Relaxed structures: Fm-3m InTe(100) on P-4m2 AlInP2(001) [zincblende (100)]

8 cells of InTe(100) on 10 of AlInP2(001), with [010] along [1-30]; the film is strained by +2.0% and +2.0% in the plane and −1.0% along its normal. The learned potential PET-MAD placed the film on the substrate, for up to three pairs of terminations. DFT then relaxed up to 6 Å on each side of the interface, with the rest of the substrate held and the rest of the film rigid, and the same atoms of each slab alone.

The interface (40 Al, 72 In, 80 P and 32 Te atoms), relaxed in r2SCAN+rVV10:
224
Lattice="-3.9996 11.9988 0 -11.9988 -3.9996 0 0 0 46.08" pbc="T T F"
In -8.003 0.006 6.558
In -0.004 0.006 6.558
In -12.003 4.006 6.558
In -4.003 4.006 6.558
In -8.003 8.006 6.558
P -8.001 -2.346 6.86
P -12.001 -1.64 6.86
P -12 1.654 6.86
P -4.001 1.654 6.86
P -8.001 2.36 6.86
P -8.001 5.654 6.86
P -12.001 6.36 6.86
P -4.002 6.36 6.86
P -4.001 9.653 6.86
P -8.001 10.359 6.86
Al -10 -1.999 8.22
Al -6.002 -2 8.218
Al -10.002 1.999 8.218
Al -6.001 2.001 8.22
Al -2.003 1.999 8.218
Al -14.002 5.999 8.218
Al -10 6.001 8.22
Al -6.002 5.999 8.218
Al -2.001 6 8.22
Al -6.001 10 8.22
P -9.98 -0.001 9.54
P -6.015 0.001 9.538
P -1.981 -0.001 9.54
P -13.98 3.999 9.54
P -10.015 4.001 9.538
P -5.98 3.999 9.54
P -2.015 4.001 9.538
P -14.014 8 9.538
P -9.98 7.998 9.54
P -6.015 8 9.538
In -11.999 0 11.083
In -7.999 0 11.083
In -4 0 11.083
In 0 0 11.083
In -11.999 4 11.083
In -7.999 4 11.083
In -4 4 11.083
In -11.999 7.999 11.083
In -7.999 7.999 11.083
In -4 7.999 11.083
P -11.999 -2 12.633
P -7.999 -2 12.633
P -11.999 2 12.633
P -7.999 2 12.633
P -4 2 12.633
P -11.999 5.999 12.633
P -7.999 5.999 12.633
P -4 5.999 12.633
P -7.999 9.999 12.633
P -4 9.999 12.633
Al -9.999 -2 13.927
Al -5.999 -2 13.927
Al -9.999 2 13.927
Al -5.999 2 13.927
Al -2 2 13.927
Al -13.999 5.999 13.927
Al -9.999 5.999 13.927
Al -5.999 5.999 13.927
Al -2 5.999 13.927
Al -5.999 9.999 13.927
P -9.999 0 15.221
P -5.999 0 15.221
P -2 0 15.221
P -13.999 4 15.221
P -9.999 4 15.221
P -5.999 4 15.221
P -2 4 15.221
P -13.999 7.999 15.221
P -9.999 7.999 15.221
P -5.999 7.999 15.221
In -11.999 0 16.771
In -7.999 0 16.771
In -4 0 16.771
In 0 0 16.771
In -11.999 4 16.771
In -7.999 4 16.771
In -4 4 16.771
In -11.999 7.999 16.771
In -7.999 7.999 16.771
In -4 7.999 16.771
P -11.999 -2 18.321
P -7.999 -2 18.321
P -11.999 2 18.321
P -7.999 2 18.321
P -4 2 18.321
P -11.999 5.999 18.321
P -7.999 5.999 18.321
P -4 5.999 18.321
P -7.999 9.999 18.321
P -4 9.999 18.321
Al -9.999 -2 19.615
Al -5.999 -2 19.615
Al -9.999 2 19.615
Al -5.999 2 19.615
Al -2 2 19.615
Al -13.999 5.999 19.615
Al -9.999 5.999 19.615
Al -5.999 5.999 19.615
Al -2 5.999 19.615
Al -5.999 9.999 19.615
P -9.999 0 20.91
P -5.999 0 20.91
P -2 0 20.91
P -13.999 4 20.91
P -9.999 4 20.91
P -5.999 4 20.91
P -2 4 20.91
P -13.999 7.999 20.91
P -9.999 7.999 20.91
P -5.999 7.999 20.91
In -11.999 -0.008 22.449
In -11.995 8.027 22.445
In -11.997 -3.998 22.473
In -7.997 0.027 22.462
In -4.001 -0.009 22.457
In -11.991 3.978 22.474
In -8.008 3.996 22.48
In -4.002 3.991 22.451
In -8.011 7.998 22.453
In -3.993 7.985 22.455
P -11.982 -1.983 24.019
P -8.026 -1.983 23.981
P -11.99 1.964 24.021
P -8.001 2.007 24.041
P -4.005 1.996 24
P -11.949 6.023 23.977
P -8.018 6.019 24.032
P -4.003 5.98 24.012
P -8.073 9.988 24.002
P -3.979 9.977 24.008
Al -6.046 9.945 25.212
Al -9.979 -1.893 25.342
Al -6.077 -1.859 25.329
Al -5.981 1.924 25.332
Al -2.001 2.004 25.263
Al -13.923 6.006 25.264
Al -10.008 6.037 25.35
Al -6.009 6.005 25.295
Al -1.998 5.973 25.295
Al -10.007 1.862 25.363
P -1.943 -0.045 26.468
P -13.941 3.986 26.538
P -9.982 3.962 26.543
P -14.06 8.033 26.541
P -5.956 4.01 26.593
P -5.972 7.992 26.597
P -6.302 0.037 26.716
P -1.98 3.971 26.667
P -10.137 8.116 26.662
P -9.699 -0.044 26.772
In -4.053 0.035 27.747
In -11.837 -0.287 28.019
In -8.053 8.104 28.045
In -3.912 8.682 28.016
In -7.975 3.635 28.065
In -11.946 3.877 28.113
In -4.028 11.444 28.082
In -3.975 4.298 28.176
In -12.182 7.949 28.207
Te -8.492 5.877 29.786
Te -12.459 -2.421 29.878
In -8.586 1.671 29.918
Te -3.381 6.613 29.866
Te -11.561 1.714 30.033
Te -12.268 5.853 30.024
Te -6.848 9.606 30.183
Te -7.173 -0.78 30.266
In -4.486 0.498 30.429
Te -5.277 3.224 30.434
In -9.569 -2.763 30.619
In -6.04 6.866 30.632
Te -8.254 2.341 32.877
In -9.21 5.417 33.035
In -13.18 7.183 33.009
In -1.066 1.345 33.141
Te -4.213 10.293 33.095
In -7.219 -0.595 33.193
In -11.126 1.483 33.209
In -7.249 9.453 33.224
Te -10.187 -1.362 33.252
Te -4.192 0.378 33.276
In -4.892 3.556 33.291
In -3.105 7.427 33.252
Te -2.061 4.456 33.382
Te -6.115 6.404 33.392
Te -10.141 8.489 33.387
Te -12.178 4.337 33.48
Te -7.144 -0.563 36.325
Te -11.144 1.437 36.325
Te -1.145 1.437 36.325
Te -5.145 3.437 36.325
Te -9.144 5.437 36.325
Te -13.144 7.436 36.325
Te -3.145 7.436 36.325
Te -7.144 9.436 36.325
In -10.142 -1.566 36.49
In -4.143 0.434 36.49
In -8.143 2.434 36.49
In -12.142 4.433 36.49
In -2.143 4.433 36.49
In -6.143 6.433 36.49
In -10.142 8.433 36.49
In -4.143 10.433 36.49
In -7.149 -0.568 39.343
In -11.148 1.432 39.343
In -1.149 1.432 39.343
In -5.149 3.432 39.343
In -9.148 5.432 39.343
In -13.148 7.431 39.343
In -3.149 7.431 39.343
In -7.149 9.431 39.343
Te -10.145 -1.562 39.566
Te -4.146 0.437 39.566
Te -8.146 2.437 39.566
Te -12.145 4.437 39.566
Te -2.146 4.437 39.566
Te -6.146 6.437 39.566
Te -10.145 8.437 39.566
Te -4.146 10.437 39.566

The strained slab of Fm-3m InTe(100) alone (32 In and 32 Te atoms), relaxed in r2SCAN+rVV10:
64
Lattice="-3.9996 11.9988 0 -11.9988 -3.9996 0 0 0 23.04" pbc="T T F"
Te -7.191 -0.575 6.77
Te -11.187 1.424 6.77
Te -1.191 1.413 6.769
Te -5.196 3.415 6.768
Te -9.193 5.414 6.769
Te -13.198 7.417 6.769
Te -3.192 7.423 6.769
Te -7.189 9.421 6.77
In -10.191 -1.578 7.016
In -4.191 0.422 7.035
In -8.191 2.421 7.022
In -12.193 4.421 7.033
In -2.193 4.418 7.028
In -6.193 6.42 7.016
In -10.195 8.418 7.028
In -4.193 10.418 7.021
In -7.188 -0.583 9.831
In -11.196 1.42 9.831
In -1.194 1.421 9.831
In -5.189 3.417 9.831
In -9.195 5.423 9.831
In -13.187 7.418 9.831
In -3.188 7.413 9.832
In -7.195 9.418 9.831
Te -10.191 -1.575 9.966
Te -4.191 0.422 9.98
Te -8.192 2.424 9.969
Te -12.191 4.423 9.979
Te -2.192 4.422 9.976
Te -6.192 6.422 9.966
Te -10.192 8.424 9.976
Te -4.191 10.421 9.968
Te -7.19 -0.571 13.041
Te -11.189 1.429 13.041
Te -1.19 1.429 13.041
Te -5.19 3.429 13.041
Te -9.19 5.429 13.041
Te -13.189 7.428 13.041
Te -3.19 7.428 13.041
Te -7.19 9.428 13.041
In -10.188 -1.574 13.206
In -4.188 0.426 13.206
In -8.188 2.425 13.206
In -12.187 4.425 13.206
In -2.188 4.425 13.206
In -6.188 6.425 13.206
In -10.188 8.425 13.206
In -4.188 10.425 13.206
In -7.194 -0.576 16.059
In -11.193 1.424 16.059
In -1.194 1.424 16.059
In -5.194 3.424 16.059
In -9.194 5.423 16.059
In -13.193 7.423 16.059
In -3.194 7.423 16.059
In -7.194 9.423 16.059
Te -10.191 -1.57 16.281
Te -4.191 0.429 16.281
Te -8.191 2.429 16.281
Te -12.19 4.429 16.281
Te -2.191 4.429 16.281
Te -6.191 6.429 16.281
Te -10.191 8.429 16.281
Te -4.191 10.429 16.281
